Relaxed crystal structures

CsV3O8 (P21/m), relaxed in r2SCAN+U:
{"group": "P2_1/m", "cell": {"a": 5.038, "b": 8.521, "c": 8.293, "beta": 83.67}, "sites": [["Cs", "2e", 0.5644, 0.25, 0.5541], ["V", "2e", 0.5804, 0.25, 0.0639], ["V", "4f", 0.0665, 0.0563, 0.1717], ["O", "2e", 0.3934, 0.25, 0.9221], ["O", "2e", 0.9287, 0.25, 0.2369], ["O", "4f", 0.9449, 0.9436, 0.315], ["O", "4f", 0.8226, 0.0892, 0.0034], ["O", "4f", 0.3921, 0.1021, 0.2085]]}

TlV3O8 (P21/m), relaxed in r2SCAN+U:
{"group": "P2_1/m", "cell": {"a": 5.02, "b": 8.412, "c": 7.842, "beta": 81.95}, "sites": [["Tl", "2e", 0.5274, 0.25, 0.5585], ["V", "2e", 0.5736, 0.25, 0.072], ["V", "4f", 0.0555, 0.0541, 0.1838], ["O", "2e", 0.389, 0.25, 0.9229], ["O", "2e", 0.9113, 0.25, 0.2546], ["O", "4f", 0.9228, 0.9364, 0.3313], ["O", "4f", 0.8188, 0.0879, 0.0055], ["O", "4f", 0.3795, 0.1002, 0.2264]]}

TlV2O5 (P21/c), relaxed in r2SCAN+U:
{"group": "P2_1/c", "cell": {"a": 6.896, "b": 9.573, "c": 7.8, "beta": 87.91}, "sites": [["Tl", "4e", 0.4163, 0.866, 0.745], ["V", "4e", 0.115, 0.9721, 0.1634], ["V", "4e", 0.1567, 0.2054, 0.5082], ["O", "4e", 0.3215, 0.8982, 0.1185], ["O", "4e", 0.38, 0.1905, 0.5724], ["O", "4e", 0.1586, 0.1297, 0.3075], ["O", "4e", 0.9935, 0.1218, 0.6404], ["O", "4e", 0.0825, 0.3868, 0.4803]]}

CsV2O5 (P21/c), relaxed in r2SCAN+U:
{"group": "P2_1/c", "cell": {"a": 7.208, "b": 9.826, "c": 7.798, "beta": 89.19}, "sites": [["Cs", "4e", 0.3936, 0.8759, 0.7275], ["V", "4e", 0.1151, 0.9765, 0.164], ["V", "4e", 0.1225, 0.2054, 0.5116], ["O", "4e", 0.3217, 0.9228, 0.1191], ["O", "4e", 0.3309, 0.1799, 0.5833], ["O", "4e", 0.1122, 0.1294, 0.3126], ["O", "4e", 0.9567, 0.1327, 0.6409], ["O", "4e", 0.0685, 0.386, 0.4791]]}

Na2V3O7 (P-31c), relaxed in r2SCAN+U:
{"group": "P-31c", "cell": {"a": 10.881, "c": 9.498}, "sites": [["Na", "2b", 0, 0, 0], ["Na", "4f", "1/3", "2/3", 0.0681], ["Na", "6h", 0.5088, 0.4912, 0.25], ["V", "6h", 0.1577, 0.8423, 0.25], ["V", "12i", 0.1201, 0.3188, 0.5989], ["O", "6h", 0.2441, 0.7559, 0.25], ["O", "12i", 0.0406, 0.2993, 0.7896], ["O", "12i", 0.0717, 0.242, 0.0676], ["O", "12i", 0.1534, 0.479, 0.5607]]}

Na2V3O7 (P-3), relaxed in r2SCAN+U:
{"group": "P-3", "cell": {"a": 10.878, "c": 9.516}, "sites": [["Na", "1a", 0, 0, 0], ["Na", "1b", 0, 0, 0.5], ["Na", "2d", "1/3", "2/3", 0.073], ["Na", "2d", "1/3", "2/3", 0.4297], ["Na", "6g", 0.523, 0.4931, 0.2481], ["V", "6g", 0.1701, 0.8534, 0.2494], ["V", "6g", 0.1075, 0.3183, 0.5984], ["V", "6g", 0.6827, 0.8669, 0.9003], ["O", "6g", 0.2787, 0.7909, 0.2472], ["O", "6g", 0.0248, 0.2992, 0.7891], ["O", "6g", 0.7034, 0.9454, 0.7105], ["O", "6g", 0.0616, 0.2366, 0.0682], ["O", "6g", 0.7518, 0.9175, 0.4326], ["O", "6g", 0.1461, 0.4804, 0.5611], ["O", "6g", 0.5217, 0.8311, 0.9368]]}

Tl2V3O7 (P31c), relaxed in r2SCAN+U:
{"group": "P31c", "cell": {"a": 11.854, "c": 9.591}, "sites": [["Tl", "2a", 0, 0, 0], ["Tl", "2b", "1/3", "2/3", 0.0533], ["Tl", "2b", "1/3", "2/3", 0.6615], ["Tl", "6c", 0.0089, 0.4917, 0.3718], ["V", "6c", 0.1093, 0.2926, 0.2001], ["V", "6c", 0.1135, 0.8164, 0.4986], ["V", "6c", 0.145, 0.8482, 0.847], ["O", "6c", 0.0317, 0.2656, 0.3891], ["O", "6c", 0.0383, 0.765, 0.3111], ["O", "6c", 0.0679, 0.226, 0.6636], ["O", "6c", 0.0704, 0.821, 0.035], ["O", "6c", 0.139, 0.4418, 0.1692], ["O", "6c", 0.165, 0.7141, 0.5288], ["O", "6c", 0.2256, 0.456, 0.8451]]}

Tl2V3O7 (C2/m), relaxed in r2SCAN+U:
{"group": "C2/m", "cell": {"a": 16.431, "b": 5.251, "c": 10.448, "beta": 97.93}, "sites": [["Tl", "4i", 0.0328, 0, 0.2031], ["Tl", "4i", 0.3658, 0, 0.2828], ["V", "4i", 0.2073, 0, 0.0025], ["V", "4i", 0.2067, 0, 0.4814], ["V", "4i", 0.2874, 0, 0.7589], ["O", "4i", 0.1075, 0, 0.4551], ["O", "4i", 0.1072, 0, 0.9928], ["O", "4i", 0.3869, 0, 0.783], ["O", "8j", 0.2435, 0.2369, 0.8788], ["O", "8j", 0.2458, 0.2378, 0.6203]]}

Tl2V3O7 (Cm), relaxed in r2SCAN+U:
{"group": "Cm", "cell": {"a": 7.404, "b": 7.398, "c": 8.69, "beta": 108}, "sites": [["Tl", "2a", 0, 0, 0], ["Tl", "2a", 0.253, 0, 0.6412], ["V", "2a", 0.5576, 0, 0.1322], ["V", "4b", 0.3649, 0.2476, 0.3039], ["O", "2a", 0.3431, 0, 0.2148], ["O", "2a", 0.4935, 0, 0.9339], ["O", "2a", 0.8303, 0, 0.2264], ["O", "4b", 0.0852, 0.2581, 0.2212], ["O", "4b", 0.4343, 0.2386, 0.4991]]}
